Relaxed surfaces of Ni7PdSi8 (P-1)

Miller indices refer to the conventional cell with roughly a = 7.6 Å, b = 7.6 Å, c = 8.5 Å, alpha = 114.4°, beta = 114.3°, gamma = 95.0°. A slab's termination, or an adsorbate's site, needn't be the most stable one. Unless it was free, the lattice is the bulk crystal's, which may come from another functional.

A (-111) slab (42 Ni, 6 Pd and 48 Si atoms), relaxed in PBEsol:
96
Lattice="8.7596 0 0 0.0055 10.3366 0 0 0 26.8557" pbc="T T F"
Pd 0.962 2.487 7.394
Si 3.116 3.568 7.367
Si 3.083 8.622 7.354
Ni 1.054 7.633 7.593
Si 8.248 0.66 7.919
Ni 1.654 5.145 7.882
Si 8.281 5.94 7.939
Ni 1.639 10.209 7.892
Si 6.489 4.329 8.215
Si 6.461 9.459 8.249
Ni 4.306 5.202 8.33
Ni 4.309 10.304 8.289
Ni 4.777 7.852 8.722
Si 2.759 1.539 8.779
Ni 4.758 2.723 8.751
Si 2.726 6.773 8.935
Ni 7.388 2.528 9.325
Si 0.585 3.721 9.295
Ni 7.421 7.7 9.359
Si 0.652 8.807 9.38
Si 5.672 1.002 9.875
Si 5.73 6.138 9.853
Ni 7.767 5.164 10.11
Ni 7.74 10.311 10.1
Si 3.911 4.276 10.34
Si 3.779 9.431 10.272
Ni 1.701 0.06 10.547
Ni 1.732 5.251 10.522
Pd 2.212 2.62 10.919
Ni 2.158 7.797 10.99
Si 0.001 1.692 11.067
Si 0.076 6.858 11.106
Si 6.964 3.484 11.453
Pd 4.827 7.734 11.545
Si 7.042 8.664 11.492
Ni 4.871 2.559 11.563
Ni 5.39 0.002 11.962
Ni 5.34 5.112 12
Si 3.277 0.896 12.178
Si 3.163 6.054 12.158
Ni 7.989 0.07 12.642
Si 1.314 4.25 12.587
Ni 7.984 5.197 12.637
Si 1.333 9.409 12.555
Ni 8.398 2.65 13.143
Si 6.302 1.642 13.249
Si 6.363 6.705 13.243
Ni 8.416 7.816 13.18
Si 4.435 3.557 13.606
Si 4.379 8.831 13.613
Ni 2.339 2.55 13.713
Ni 2.327 7.721 13.676
Ni 2.753 0.003 14.219
Ni 2.748 5.13 14.213
Si 0.663 0.949 14.269
Si 0.65 6.127 14.3
Si 7.46 4.304 14.678
Si 7.58 9.482 14.698
Ni 5.397 0.088 14.856
Ni 5.347 5.197 14.894
Ni 5.866 2.641 15.292
Pd 5.915 7.802 15.311
Si 3.773 1.716 15.403
Si 3.701 6.873 15.363
Si 1.907 8.678 15.75
Si 1.977 3.508 15.789
Pd 8.525 2.58 15.937
Ni 8.585 7.74 15.866
Ni 0.276 5.14 16.309
Ni 0.251 10.285 16.334
Si 6.826 0.924 16.516
Si 6.964 6.105 16.584
Ni 2.97 0.036 16.746
Ni 3.003 5.225 16.755
Si 5.065 4.197 16.98
Si 5.013 9.398 17.003
Ni 3.349 2.671 17.531
Si 1.331 6.729 17.476
Ni 3.321 7.836 17.497
Si 1.393 1.478 17.56
Si 8.017 8.763 17.92
Ni 5.979 2.476 18.105
Si 7.978 3.661 18.077
Ni 5.966 7.684 18.134
Ni 6.437 10.334 18.525
Si 4.248 0.87 18.641
Ni 6.433 5.233 18.567
Si 4.282 6.078 18.607
Si 2.489 4.54 18.937
Si 2.462 9.596 18.917
Ni 0.323 0.055 18.973
Ni 0.344 5.328 18.964
Ni 0.929 7.903 19.263
Si 7.621 1.632 19.489
Pd 1.016 2.712 19.461
Si 7.66 6.914 19.502

A (-111) slab (42 Ni, 6 Pd and 48 Si atoms), relaxed in PBEsol:
96
Lattice="8.7596 0 0 0.0055 10.3366 0 0 0 26.8514" pbc="T T F"
Si 2.012 3.542 7.273
Si 2.043 8.699 7.403
Ni 0.023 2.495 7.53
Ni 0.06 7.607 7.556
Si 7.286 5.865 7.786
Si 7.234 0.83 7.874
Ni 0.632 5.115 7.909
Ni 0.589 10.303 7.882
Si 5.511 4.358 8.223
Si 5.415 9.614 8.178
Ni 3.261 5.169 8.359
Ni 3.254 10.331 8.413
Pd 3.841 2.626 8.589
Ni 3.736 7.867 8.762
Si 1.65 1.617 8.88
Si 1.723 6.776 8.906
Pd 6.432 7.71 9.203
Ni 6.474 2.54 9.345
Si 8.477 3.612 9.368
Si 8.559 8.792 9.365
Si 4.678 6.12 9.906
Si 4.778 0.951 9.992
Ni 6.877 10.321 10.038
Ni 6.809 5.107 10.053
Si 2.878 4.182 10.362
Si 2.881 9.352 10.384
Ni 0.796 0.081 10.509
Ni 0.811 5.22 10.494
Ni 1.217 2.627 10.966
Si 7.907 6.775 11.022
Ni 1.22 7.78 11.007
Si 7.87 1.68 11.092
Si 5.98 3.473 11.448
Si 5.921 8.726 11.404
Ni 3.865 2.538 11.585
Ni 3.857 7.694 11.555
Ni 4.343 5.111 11.995
Si 2.248 0.911 12.106
Ni 4.333 10.303 12.067
Si 2.237 6.094 12.155
Si 0.294 4.29 12.498
Si 0.396 9.449 12.541
Ni 6.962 0.055 12.645
Ni 6.947 5.185 12.648
Ni 7.394 2.628 13.145
Pd 7.438 7.786 13.139
Si 5.313 1.644 13.25
Si 5.243 6.767 13.228
Si 3.522 3.569 13.623
Si 3.452 8.692 13.602
Pd 1.327 2.551 13.713
Ni 1.371 7.708 13.706
Ni 1.818 5.152 14.204
Ni 1.803 10.282 14.206
Si 8.369 0.887 14.311
Si 8.471 6.046 14.354
Si 6.528 4.242 14.697
Si 6.518 9.426 14.746
Ni 4.432 0.033 14.784
Ni 4.422 5.226 14.857
Ni 4.908 2.643 15.297
Ni 4.9 7.799 15.266
Si 2.845 1.611 15.447
Si 2.786 6.863 15.404
Ni 7.545 2.557 15.844
Si 0.858 3.561 15.829
Si 0.895 8.657 15.759
Ni 7.548 7.71 15.886
Ni 7.969 10.256 16.343
Ni 7.954 5.117 16.357
Si 5.885 0.984 16.467
Si 5.887 6.155 16.489
Ni 1.888 0.016 16.814
Ni 1.956 5.229 16.799
Si 4.087 4.217 16.946
Si 3.987 9.386 16.859
Si 0.206 1.544 17.486
Si 0.288 6.725 17.484
Ni 2.291 7.797 17.506
Pd 2.333 2.627 17.648
Si 7.042 3.561 17.945
Si 7.115 8.719 17.972
Ni 5.03 2.47 18.09
Pd 4.924 7.71 18.262
Ni 5.511 0.006 18.438
Ni 5.504 5.168 18.493
Si 3.254 5.978 18.628
Si 3.35 0.722 18.674
Ni 8.133 5.222 18.942
Ni 8.176 0.034 18.969
Si 1.532 9.507 18.977
Si 1.479 4.471 19.066
Ni 8.705 2.729 19.296
Ni 8.742 7.841 19.321
Si 6.723 1.637 19.449
Si 6.753 6.795 19.579

A (01-1) slab (28 Ni, 4 Pd and 32 Si atoms), relaxed in PBEsol with the first 23 atoms held:
64
Lattice="7.6092 0 0 -3.5106 7.7349 0 0 0 27.2874" pbc="T T F"
Ni 6.061 2.659 11.311
Ni 4.457 0.533 11.687
Si 6.71 0.431 11.88
Ni 2.165 4.182 12.097
Si 0.66 6.029 12.245
Si 2.251 0.093 12.375
Ni 0.695 1.947 12.543
Si 3.781 5.769 12.787
Ni -1.544 5.629 12.991
Pd 4.465 3.465 13.352
Si -0.796 3.363 13.528
Ni 2.174 7.059 13.759
Si 4.257 1.144 13.908
Si 2.125 3.111 14.095
Ni 0.697 4.931 14.243
Si 7.178 0.893 14.475
Pd 1.917 0.79 14.65
Ni 4.415 6.362 15.012
Si -0.911 6.221 15.216
Ni 5.687 2.309 15.46
Si 4.13 4.163 15.628
Si 2.211 5.961 15.758
Ni 4.217 0.073 15.906
Ni -1.557 3.445 7.367
Si 2.816 7.018 7.43
Si 4.821 5.373 7.539
Ni 5.013 1.086 7.763
Si 0.206 4.582 7.991
Pd 2.555 4.619 7.995
Si 3.257 2.288 8.465
Ni 0.977 2.427 8.466
Si 0.675 0.082 8.794
Ni -1.23 6.086 8.987
Si 6.429 2.063 9.131
Si 0.389 7.621 9.316
Ni 4.786 3.909 9.389
Ni 2.606 7.491 9.768
Ni 0.948 5.387 10.099
Si 3.208 5.275 10.284
Ni 2.213 1.143 10.355
Si 0.714 3.089 10.596
Si -1.268 4.881 10.852
Ni -2.792 6.791 10.948
Si 3.73 2.729 11.052
Si -0.311 3.82 16.136
Ni 1.948 3.711 16.324
Ni 0.308 1.599 16.64
Si 2.622 1.499 16.949
Ni -1.922 5.184 17.033
Si 4.168 7.078 17.182
Si 5.694 1.16 17.385
Ni 4.149 3.105 17.624
Si -0.394 6.764 17.848
Ni 1.924 6.599 17.882
Ni 0.281 4.563 18.25
Ni 1.481 0.488 18.686
Si 2.47 4.369 18.683
Si 0.082 2.332 18.852
Ni 4.176 5.818 18.997
Si -1.844 4.152 19.141
Ni 5.481 1.912 19.455
Si 3.12 1.966 19.465
Si 3.054 7.651 19.73
Pd 0.552 7.538 19.881

A (001) slab (28 Ni, 4 Pd and 32 Si atoms), relaxed in PBEsol:
64
Lattice="7.6092 0 0 -0.6053 7.602 0 0 0 26.0648" pbc="T T F"
Pd 6.067 5.032 7.114
Si 0.765 4.185 7.19
Si 3.693 4.668 7.196
Si 4.699 0.38 7.265
Si 0.365 0.9 7.308
Ni 2.575 1.238 7.36
Ni 4.784 2.632 7.368
Ni 0.754 6.461 7.38
Ni 6.317 1.153 8.848
Si 6.346 3.424 8.819
Si 6.674 6.578 8.849
Ni 0.94 2.601 8.862
Si 3.187 2.799 8.878
Ni 2.192 4.956 8.919
Ni 4.425 6.374 8.868
Si 2.24 7.229 8.879
Si 4.765 0.419 10.457
Si 0.292 1.004 10.507
Ni 2.545 1.231 10.547
Ni 4.842 2.66 10.515
Si 0.646 4.161 10.509
Si 3.812 4.753 10.479
Ni 6.077 5.004 10.514
Ni 0.695 6.434 10.483
Si 2.143 7.185 12.129
Ni 6.309 1.177 12.162
Ni 0.936 2.602 12.173
Si 3.244 2.852 12.152
Si 6.34 3.446 12.2
Ni 2.179 4.927 12.181
Pd 4.475 6.384 12.209
Si 6.822 6.598 12.196
Si 4.878 0.422 13.936
Si 0.199 1.009 13.869
Pd 2.546 1.223 13.856
Ni 4.842 2.68 13.884
Si 0.681 4.161 13.865
Si 3.777 4.755 13.913
Ni 6.085 5.005 13.892
Ni 0.712 6.43 13.903
Ni 4.477 6.376 15.517
Ni 6.326 1.173 15.581
Ni 0.944 2.603 15.55
Si 3.209 2.854 15.586
Si 6.376 3.447 15.556
Ni 2.179 4.947 15.55
Si 6.729 6.603 15.558
Si 2.256 7.188 15.608
Ni 4.829 2.651 17.145
Si 4.781 0.378 17.186
Si 0.347 1.029 17.216
Ni 2.596 1.233 17.197
Si 0.676 4.183 17.246
Si 3.834 4.808 17.187
Ni 6.082 5.006 17.203
Ni 0.704 6.454 17.217
Ni 6.267 1.146 18.685
Ni 2.237 4.975 18.697
Ni 4.446 6.37 18.705
Si 6.656 6.708 18.757
Si 2.322 7.227 18.8
Si 3.328 2.939 18.869
Si 6.256 3.422 18.874
Pd 0.955 2.575 18.951

A (100) slab (28 Ni, 4 Pd and 32 Si atoms), relaxed in PBEsol with the first 24 atoms held:
64
Lattice="7.626 0 0 -3.5092 7.7252 0 0 0 27.3122" pbc="T T F"
Si 2.936 4.849 11.234
Ni 1.919 0.845 11.432
Si 0.4 2.758 11.503
Si -1.589 4.529 11.778
Ni 4.54 6.388 11.915
Si 3.483 2.397 12.152
Ni 5.743 2.322 12.345
Ni 4.143 0.156 12.674
Si 6.406 0.044 12.771
Ni 1.917 3.822 13.099
Si 0.326 5.599 13.223
Si -1.532 7.419 13.437
Pd 0.416 1.606 13.559
Si 3.552 5.303 13.753
Ni -1.847 5.208 13.987
Ni 4.156 3.107 14.348
Si -1.244 3.012 14.582
Pd 1.893 6.709 14.776
Si 3.84 0.895 14.899
Si 1.982 2.716 15.112
Ni 0.391 4.493 15.236
Si 7.038 0.546 15.564
Ni 1.675 0.433 15.661
Ni 4.192 5.993 15.99
Si -0.195 1.023 7.473
Ni 2.105 0.943 7.688
Si -0.522 6.627 7.91
Ni -2.86 6.721 7.877
Pd 6.016 2.806 8.189
Si 4.362 4.552 8.256
Si 2.52 6.363 8.454
Ni 4.53 0.401 8.706
Si 0.14 4.351 8.7
Ni 2.306 4.128 9.158
Ni 0.694 2.043 9.416
Si 2.983 1.907 9.514
Ni -1.578 5.561 9.773
Si -3.096 7.507 9.938
Si 6.036 1.562 10.168
Ni 4.516 3.457 10.329
Si -0.039 7.155 10.492
Ni 2.263 7.049 10.681
Ni 0.643 4.969 11.043
Si -1.153 5.955 16.183
Ni 5.378 1.906 16.435
Si 3.879 3.79 16.54
Si 1.886 5.524 16.832
Ni 0.384 7.505 16.918
Si -0.62 3.429 17.037
Ni 1.632 3.262 17.264
Ni -0.023 1.243 17.642
Ni -2.151 4.842 17.912
Si 2.286 1.09 17.957
Si 3.8 6.667 18.216
Si 5.417 0.831 18.526
Ni 3.848 2.699 18.492
Ni 1.629 6.268 18.902
Si -0.642 6.461 18.86
Ni 0.012 4.26 19.099
Si 2.169 4.015 19.444
Ni -2.377 7.712 19.537
Si 5.698 3.219 19.636
Si 0.323 2.09 19.868
Pd 4.115 5.087 20.023

A (010) slab (28 Ni, 4 Pd and 32 Si atoms), relaxed in PBEsol with the first 23 atoms held:
64
Lattice="7.6092 0 0 3.4933 7.7324 0 0 0 27.2855" pbc="T T F"
Ni 9.576 6.546 11.307
Ni 4.432 0.923 11.724
Si 6.716 1.025 11.95
Ni 5.675 5.033 12.083
Si 4.181 3.171 12.236
Si 2.228 1.354 12.452
Ni 4.208 7.258 12.551
Si 7.272 3.436 12.781
Ni 1.963 3.573 12.981
Pd 7.975 5.737 13.346
Si 2.714 5.835 13.524
Ni 5.689 2.085 13.762
Si 4.147 0.313 13.924
Si 5.635 6.19 14.032
Ni 4.205 4.259 14.227
Si 7.298 0.562 14.47
Ni 1.942 0.674 14.657
Ni 7.968 2.796 14.995
Si 2.612 2.908 15.182
Ni 9.197 6.944 15.425
Si 7.767 5.013 15.619
Si 5.762 3.157 15.728
Ni 4.221 1.386 15.89
Si 5.812 2.604 7.341
Ni 9.713 5.398 7.45
Si 8.052 3.755 7.637
Ni 4.888 0.52 7.751
Si 3.988 4.402 7.824
Ni 6.11 4.734 8.261
Ni 4.454 6.691 8.44
Si 6.703 6.959 8.469
Si 0.834 1.296 8.825
Ni 2.241 3.225 8.848
Si 9.878 7.066 8.967
Si 3.723 1.595 9.378
Ni 8.274 5.357 9.374
Pd 6.129 1.703 9.708
Ni 4.452 3.838 10.099
Si 6.748 3.984 10.325
Ni 2.181 0.228 10.48
Si 4.177 6.097 10.579
Si 2.231 4.309 10.812
Ni 8.365 2.408 10.951
Si 7.271 6.471 11.067
Si 3.101 5.376 16.156
Pd 5.454 5.461 16.327
Ni 3.822 7.629 16.616
Si 2.631 0.04 16.902
Ni 9.209 3.952 17.064
Si 7.685 2.123 17.193
Si 5.719 0.324 17.375
Ni 7.693 6.136 17.589
Si 3.157 2.427 17.85
Ni 5.454 2.621 17.883
Ni 3.777 4.632 18.309
Ni 1.502 0.98 18.679
Si 6 4.838 18.809
Si 3.586 6.878 18.839
Ni 7.694 3.362 19.03
Si 9.242 5.055 19.13
Si 6.632 7.224 19.439
Ni 8.983 7.293 19.44
Si 6.567 1.542 19.744
Pd 4.072 1.659 19.887

A (1-11) slab (42 Ni, 6 Pd and 48 Si atoms), relaxed in PBEsol with the first 34 atoms held:
96
Lattice="8.7537 0 0 -0.0237 10.3366 0 0 0 26.9141" pbc="T T F"
Si 3.744 6.742 11.163
Si 5.636 3.513 11.446
Ni 7.749 2.545 11.526
Ni 7.688 7.714 11.545
Si 5.612 8.706 11.52
Si 0.636 0.891 12.129
Ni 7.255 5.14 12.061
Ni 7.266 10.29 12.065
Si 0.587 6.048 12.235
Si 2.599 4.305 12.456
Ni 4.673 0.064 12.626
Ni 4.684 5.213 12.63
Si 2.549 9.463 12.562
Ni 4.251 2.639 13.146
Si 6.327 1.648 13.171
Si 6.302 6.84 13.245
Ni 4.19 7.808 13.165
Si 8.195 3.612 13.528
Si 8.21 8.685 13.586
Pd 1.589 2.563 13.68
Ni 1.561 7.724 13.724
Ni 1.123 10.276 14.232
Si 3.306 0.908 14.323
Ni 1.14 5.157 14.261
Si 3.225 6.119 14.322
Ni 7.236 0.032 14.736
Si 5.07 4.281 14.674
Si 5.127 9.407 14.674
Ni 7.23 5.249 14.765
Pd 6.787 2.627 15.317
Ni 6.792 7.802 15.273
Si 0.143 6.84 15.41
Si 0.181 1.578 15.468
Si 2.05 8.686 15.751
Si 0.717 3.471 7.35
Si 0.77 8.7 7.421
Ni 2.748 2.487 7.533
Ni 2.777 7.593 7.569
Ni 2.187 0.01 7.834
Ni 2.174 5.056 7.846
Si 4.291 5.82 7.849
Si 4.312 0.827 7.932
Si 6.118 4.305 8.239
Si 6.128 9.609 8.184
Ni 8.282 5.125 8.346
Ni 8.309 0.033 8.356
Ni 7.805 2.682 8.762
Si 1.078 6.711 8.791
Ni 7.856 7.873 8.785
Si 1.112 1.618 8.918
Si 3.148 3.625 9.339
Pd 5.162 7.702 9.259
Si 3.129 8.924 9.258
Ni 5.165 2.545 9.354
Si 6.875 0.999 9.943
Si 6.929 6.116 9.931
Ni 4.804 0.006 10.091
Ni 4.799 5.116 10.066
Si 8.717 4.197 10.354
Si 8.642 9.435 10.359
Ni 2.084 0.103 10.514
Ni 2.032 5.206 10.475
Ni 1.643 2.627 10.958
Pd 1.6 7.784 10.953
Si 3.754 1.705 11.092
Si 2.024 3.522 15.847
Ni 4.104 2.559 15.854
Ni 4.151 7.727 15.885
Ni 3.697 5.13 16.332
Ni 3.673 10.271 16.338
Si 5.751 0.91 16.517
Si 5.801 6.131 16.47
Ni 1.061 0.012 16.824
Ni 1.025 5.235 16.815
Si 7.692 9.409 16.852
Si 7.694 4.257 16.954
Si 2.644 1.581 17.481
Ni 0.6 2.646 17.525
Si 2.649 6.759 17.466
Ni 0.631 7.822 17.501
Si 4.671 3.563 17.911
Si 4.602 8.76 17.976
Ni 6.727 2.498 18.096
Pd 6.766 7.705 18.239
Ni 6.238 0.025 18.478
Ni 6.228 5.147 18.471
Si 8.388 0.86 18.59
Si 8.479 5.993 18.651
Ni 3.56 0.108 18.943
Ni 3.558 5.198 18.911
Si 1.45 4.361 18.976
Si 1.384 9.637 19.007
Ni 3.029 2.712 19.297
Si 5.038 1.677 19.463
Pd 2.883 7.829 19.487
Si 5 6.724 19.576

A (011) slab (42 Ni, 6 Pd and 48 Si atoms), relaxed in PBEsol with the first 38 atoms held:
96
Lattice="7.6092 0 0 2.8881 13.2413 0 0 0 26.3933" pbc="T T F"
Ni 5.689 6.24 11.007
Ni 8.324 3.418 11.238
Si 7.767 9.705 11.152
Si 9.222 13.218 11.197
Si 3.079 10.267 11.414
Pd 5.427 10.44 11.52
Ni 7.968 7.473 11.719
Si 2.612 7.663 11.825
Ni 2.182 1.257 11.945
Si 4.147 4.787 12.034
Si 5.762 8.152 12.173
Ni 7.727 11.682 12.261
Si 7.298 5.276 12.382
Ni 1.942 5.466 12.488
Pd 4.482 2.499 12.687
Si 6.83 2.672 12.793
Ni 9.195 9.521 12.969
Si 3.575 12.963 13.01
Si 2.142 3.234 13.055
Ni 4.221 6.699 13.2
Si 3.779 0.223 13.349
Ni 6.079 0.442 13.453
Ni 3.827 10.76 13.69
Si 6.111 10.961 13.835
Ni 5.704 4.583 13.884
Si 7.681 7.987 13.968
Si 9.232 11.497 14.105
Ni 0.712 1.66 14.189
Si 3.193 8.523 14.239
Ni 5.477 8.725 14.383
Ni 7.947 5.801 14.62
Si 2.637 6.02 14.725
Ni 5.083 12.785 14.873
Si 4.274 3.009 15.018
Si 5.729 6.522 15.064
Ni 7.718 9.963 15.105
Si 7.195 3.571 15.281
Pd 1.934 3.744 15.387
Ni 9.261 12.521 7.624
Si 7.944 2.937 7.78
Ni 0.963 0.637 8.121
Si 3.173 0.97 8.143
Si 7.538 11.257 8.181
Si 6.314 1.367 8.27
Ni 5.666 7.672 8.548
Si 3.424 11.61 8.488
Ni 8.383 4.884 8.684
Ni 5.545 12.066 8.81
Pd 7.962 9.021 8.915
Si 2.711 9.301 8.966
Ni 2.203 2.833 9.097
Si 5.578 9.824 9.084
Si 4.117 6.236 9.161
Ni 4.817 0.031 9.412
Si 7.43 6.738 9.468
Ni 2.064 7.089 9.641
Si 6.641 4.356 9.892
Ni 4.443 4.096 9.954
Ni 9.21 11.234 9.986
Si 0.67 1.416 10.177
Si 2.323 4.877 10.244
Si 3.82 1.932 10.364
Ni 4.193 8.323 10.384
Ni 6.097 2.165 10.476
Ni 3.814 12.471 10.776
Si 6.115 12.706 10.924
Ni 4.465 0.799 15.599
Si 6.713 1.029 15.702
Ni 9.187 7.81 15.775
Si 3.529 11.33 15.926
Si 2.262 1.466 16.011
Ni 4.238 5.003 16.101
Si 6.713 11.84 16.173
Ni 8.947 12.077 16.31
Pd 3.763 9.078 16.685
Si 6.081 9.31 16.656
Ni 5.718 2.884 16.801
Si 7.678 6.362 16.917
Si 9.151 9.824 16.872
Ni 0.671 0.053 17.031
Si 3.186 6.8 17.209
Ni 5.458 7.115 17.168
Ni 7.813 4.151 17.454
Ni 5.114 11.31 17.646
Si 2.326 4.668 17.78
Ni 7.705 8.445 17.826
Si 4.171 1.533 17.887
Si 5.785 5.01 17.933
Ni 1.96 2.344 18.05
Si 7.374 2.03 18.166
Ni 7.192 12.556 18.303
Ni 4.126 3.668 18.477
Si 9.292 13.195 18.516
Si 2.245 0.17 18.692
Si 6.85 10.306 18.83
Pd 9.128 10.896 18.9

A (1-10) slab (28 Ni, 4 Pd and 32 Si atoms), relaxed in PBEsol:
64
Lattice="8.4849 0 0 -2.1981 8.205 0 0 0 24.6089" pbc="T T F"
Si 0.633 7.672 7.197
Si 5.988 3.606 7.296
Si 8.102 0.93 7.606
Pd 1.905 1.586 7.737
Si 3.008 5.297 7.728
Ni -0.371 3.233 7.899
Ni 5.241 5.623 7.91
Ni 2.762 7.543 7.901
Ni 6.159 1.621 8.4
Ni 4.014 3.414 8.439
Ni 0.926 5.82 8.447
Ni -1.35 7.394 8.362
Si 1.617 3.622 8.828
Si 4.021 1.179 8.997
Si -1.203 5.191 8.988
Si 4.692 7.474 9.021
Si 1.641 0.614 9.979
Si 7.328 2.785 9.976
Si 4.845 4.855 10.041
Si 2.121 6.975 10.04
Ni 7.839 0.55 10.565
Ni 5.123 2.566 10.59
Ni 2.551 4.712 10.557
Ni -0.158 6.648 10.594
Ni 3.569 0.57 11.247
Pd 0.929 2.602 11.168
Ni 6.79 4.626 11.244
Ni 4.096 6.722 11.225
Si 5.908 0.793 11.822
Si 6.423 6.969 11.784
Si 3.27 2.873 11.857
Si 0.601 4.954 11.874
Si 5.707 3.266 12.735
Si -0.115 1.251 12.825
Si 3.038 5.347 12.752
Si 0.4 7.427 12.787
Ni 2.212 1.498 13.384
Ni -0.482 3.594 13.365
Pd 5.379 5.618 13.44
Ni 2.739 7.65 13.362
Ni 6.466 1.572 14.015
Ni 1.185 5.654 14.019
Ni -1.531 7.67 14.044
Ni 3.757 3.508 14.052
Si 4.187 1.245 14.569
Si 1.463 3.365 14.567
Si -1.02 5.435 14.633
Si 4.667 7.606 14.63
Si 1.616 0.746 15.588
Si 7.511 3.029 15.621
Si 2.287 7.041 15.612
Si 4.691 4.598 15.781
Ni 7.658 0.826 16.247
Ni 5.382 2.4 16.162
Ni 2.294 4.806 16.17
Ni 0.149 6.599 16.209
Ni 3.546 0.677 16.708
Ni 1.067 2.597 16.699
Ni 6.679 4.987 16.71
Si 3.3 2.923 16.881
Pd 4.403 6.634 16.871
Si -1.794 7.29 17.003
Si 0.32 4.614 17.313
Si 5.675 0.548 17.412

A (10-1) slab (28 Ni, 4 Pd and 32 Si atoms), relaxed in PBEsol with the first 24 atoms held:
64
Lattice="7.626 0 0 3.5129 7.7339 0 0 0 27.2445" pbc="T T F"
Si 7.052 0.634 11.172
Si 4.513 2.727 11.448
Ni 6.03 4.644 11.366
Si 2.509 1.001 11.818
Ni 4.505 6.819 11.9
Si 7.596 3.095 12.094
Ni 2.23 3.221 12.257
Ni 8.269 5.341 12.625
Si 2.87 5.492 12.828
Ni 6.032 1.674 13.047
Si 8.011 7.582 13.189
Si 6.096 5.791 13.355
Pd 4.529 3.888 13.499
Si 7.599 0.147 13.746
Ni 2.243 0.231 13.949
Ni 8.256 2.379 14.28
Si 2.893 2.404 14.426
Ni 9.508 6.501 14.708
Si 7.954 4.665 14.801
Si 6.091 2.792 15.07
Ni 4.537 0.956 15.163
Si 3.525 5.052 15.445
Ni 5.788 5.077 15.592
Ni 4.175 7.225 15.923
Si 3.73 4.422 7.51
Ni 6.115 4.524 7.616
Ni 4.68 6.466 7.81
Si 7.112 6.524 7.76
Si 0.861 1.015 8.122
Ni 2.521 2.636 8.246
Si 10.117 6.894 8.448
Si 4.262 1.195 8.498
Ni 8.691 5.056 8.601
Ni 6.409 1.382 9.078
Ni 4.784 3.416 9.364
Si 7.078 3.601 9.428
Pd 6.048 7.672 9.719
Si 4.473 5.67 9.902
Si 2.524 3.884 10.068
Ni 0.981 2.061 10.262
Si 7.646 6.002 10.418
Ni 9.9 6.125 10.667
Ni 4.779 0.51 11.019
Si 6.466 7.279 16.128
Pd 1.859 3.582 16.396
Si 7.93 1.657 16.497
Si 9.521 7.611 16.696
Ni 8.007 5.761 16.832
Si 3.556 2.001 16.998
Ni 5.763 2.171 17.213
Ni 4.143 4.265 17.532
Ni 1.956 0.659 17.86
Si 6.416 4.397 17.88
Si 3.809 6.554 18.148
Ni 7.916 2.766 18.474
Si 9.591 4.658 18.607
Si 6.99 6.775 18.767
Ni 9.262 6.959 18.829
Ni 4.111 1.247 19.11
Si 6.271 1.449 19.397
Ni 5.265 5.515 19.463
Si 2.138 2.245 19.602
Si 4.332 3.461 19.769
Pd 0.592 0.377 19.977

A (02-1) slab (42 Ni, 6 Pd and 48 Si atoms), relaxed in PBEsol:
96
Lattice="7.6092 0 0 -0.0173 13.4703 0 0 0 24.9811" pbc="T T F"
Si 0.8 5.881 7.2
Si 0.447 9.394 7.246
Si 0.899 12.645 7.229
Si 0.428 2.391 7.262
Si 3.255 5.842 7.781
Si 3.867 9.356 7.802
Si 3.878 2.514 7.911
Ni 2.078 3.899 7.924
Ni 2.079 7.871 7.906
Si 3.48 12.641 7.878
Ni 2.153 1.059 8.024
Ni 2.135 10.764 8.016
Pd 6.016 12.617 7.966
Ni 6.228 5.813 8.084
Ni 6.05 9.36 8.196
Ni 6.045 2.501 8.257
Pd 4.452 7.427 9.239
Ni 4.436 4.333 9.28
Ni 4.422 0.772 9.407
Si 6.834 7.554 9.437
Ni 4.397 11.01 9.396
Ni 0.77 5.836 9.484
Ni 0.665 9.341 9.549
Ni 0.739 12.626 9.517
Si 6.718 0.789 9.581
Ni 0.679 2.49 9.556
Si 6.722 4.22 9.571
Si 6.68 10.997 9.602
Si 2.265 4.129 10.144
Si 2.143 7.656 10.145
Si 2.24 0.841 10.271
Si 2.235 10.944 10.265
Si 4.21 2.564 10.87
Si 4.168 9.263 10.909
Si 4.273 5.83 11.002
Si 4.142 12.617 11.008
Si 7.273 2.567 11.576
Si 7.196 5.89 11.584
Si 7.275 9.271 11.617
Si 7.249 12.58 11.567
Ni 5.667 0.842 11.719
Ni 5.694 7.615 11.713
Ni 1.976 2.549 11.792
Ni 5.689 4.179 11.795
Pd 1.952 5.888 11.812
Ni 1.944 9.248 11.815
Ni 5.662 10.93 11.775
Ni 1.947 12.61 11.835
Ni 0.319 7.588 13.146
Pd 0.331 0.84 13.169
Ni 4.203 2.549 13.186
Ni 0.307 4.179 13.189
Ni 4.212 9.269 13.206
Ni 0.321 10.95 13.166
Ni 4.225 5.886 13.262
Ni 4.181 12.583 13.268
Si 2.696 0.838 13.397
Si 2.619 4.16 13.405
Si 2.626 7.618 13.415
Si 2.6 10.927 13.364
Si 5.619 0.898 13.979
Si 5.733 7.581 13.974
Si 5.682 4.164 14.112
Si 5.707 10.935 14.072
Si 0.042 5.887 14.71
Si 0.031 9.255 14.716
Si 0.018 2.599 14.837
Si 0.122 12.542 14.836
Si 3.17 2.508 15.411
Ni 1.604 4.238 15.425
Si 3.174 5.939 15.4
Si 3.194 9.201 15.379
Ni 1.6 10.857 15.432
Ni 1.513 0.892 15.497
Ni 1.526 7.573 15.464
Si 3.04 12.644 15.544
Ni 5.47 5.956 15.575
Ni 5.478 9.189 15.585
Ni 5.456 2.395 15.701
Pd 5.423 12.771 15.742
Ni 3.847 4.227 16.724
Ni 3.825 10.838 16.786
Ni 3.664 0.915 16.897
Ni 0.13 5.669 16.957
Pd 3.858 7.581 17.015
Ni 0.13 9.434 16.966
Ni 0.205 2.829 17.057
Si 6.014 4.214 17.07
Si 6.395 7.558 17.103
Ni 0.187 12.328 17.075
Si 6.637 0.886 17.2
Si 6.008 10.843 17.179
Si 1.855 4.336 17.719
Si 1.819 10.804 17.735
Si 1.483 0.847 17.782
Si 1.366 7.553 17.752
